Relaxed structures: Fm-3m Al(100) on Fm-3m Pt(100)

5 cells of Al(100) on 5 of Pt(100), with [03-1] along [01-3]; the film is strained by −1.1% and −1.1% in the plane and +1.3% along its normal. The learned potential PET-MAD placed the film on the substrate, for up to three pairs of terminations. DFT then relaxed up to 6 Å on each side of the interface, with the rest of the substrate held and the rest of the film rigid, and the same atoms of each slab alone.

The interface (Al30Pt30), relaxed in r2SCAN+rVV10:
60
Lattice="2.7828 5.5655 0 -5.5655 2.7828 0 0 0 35.84" pbc="T T F"
Pt -1.391 1.393 6.945
Pt -4.174 4.176 6.945
Pt -1.391 4.176 6.945
Pt 1.392 4.176 6.945
Pt -1.391 6.959 6.945
Pt 0 0 8.858
Pt -2.783 2.783 8.858
Pt 0 2.782 8.858
Pt -2.783 5.565 8.858
Pt 0 5.565 8.858
Pt -1.392 1.392 10.819
Pt -4.175 4.174 10.819
Pt -1.392 4.174 10.819
Pt 1.39 4.174 10.819
Pt -1.392 6.957 10.819
Pt -2.779 2.779 12.759
Pt -0.007 2.786 12.76
Pt -2.78 5.571 12.759
Pt -0.001 5.566 12.76
Pt 2.778 5.56 12.76
Pt -1.423 1.371 14.733
Pt -4.174 4.173 14.672
Pt -1.363 4.196 14.734
Pt 1.37 4.204 14.732
Pt -1.371 6.927 14.735
Pt -5.537 2.768 16.7
Pt -2.767 2.813 16.707
Pt -0.016 2.751 16.698
Pt -2.816 5.582 16.705
Pt -0.004 5.562 17.153
Al -4.18 4.17 18.332
Al -2.448 1.88 18.86
Al -0.353 3.664 18.855
Al 1.886 5.208 18.852
Al -1.896 5.896 18.863
Al -0.536 1.63 20.773
Al -4.432 2.241 20.776
Al 1.635 3.301 20.774
Al -2.259 3.911 20.776
Al -0.005 5.553 20.905
Al -2.502 1.942 22.816
Al -0.294 3.599 22.815
Al -4.181 4.163 22.813
Al 1.948 5.266 22.816
Al -1.96 5.841 22.815
Al -0.563 1.658 24.841
Al 1.663 3.327 24.841
Al -2.233 3.884 24.841
Al -0.006 5.554 24.841
Al -1.676 7.78 24.841
Al -2.512 1.935 26.872
Al -0.286 3.605 26.872
Al -4.182 4.161 26.872
Al 1.94 5.274 26.872
Al -1.956 5.831 26.872
Al -0.563 1.655 28.917
Al 1.663 3.325 28.917
Al -2.233 3.882 28.917
Al -0.006 5.551 28.917
Al -1.676 7.778 28.917

The strained slab of Fm-3m Al(100) alone (Al30), relaxed in r2SCAN+rVV10:
30
Lattice="2.7828 5.5655 0 -5.5655 2.7828 0 0 0 24" pbc="T T F"
Al -2.512 1.938 7.058
Al -0.286 3.608 7.058
Al -4.181 4.164 7.058
Al 1.94 5.277 7.058
Al -1.955 5.834 7.058
Al -0.564 1.66 9.06
Al 1.662 3.329 9.06
Al -2.234 3.886 9.06
Al -0.007 5.556 9.06
Al -1.677 7.782 9.06
Al -2.512 1.938 11.04
Al -0.286 3.608 11.04
Al -4.181 4.164 11.04
Al 1.94 5.278 11.04
Al -1.955 5.834 11.04
Al -0.564 1.66 13.016
Al 1.662 3.33 13.016
Al -2.234 3.886 13.016
Al -0.008 5.556 13.016
Al -1.677 7.782 13.016
Al -2.513 1.937 15.047
Al -0.287 3.607 15.047
Al -4.183 4.163 15.047
Al 1.939 5.276 15.047
Al -1.957 5.833 15.047
Al -0.564 1.658 17.092
Al 1.662 3.327 17.092
Al -2.234 3.884 17.092
Al -0.008 5.554 17.092
Al -1.677 7.78 17.092
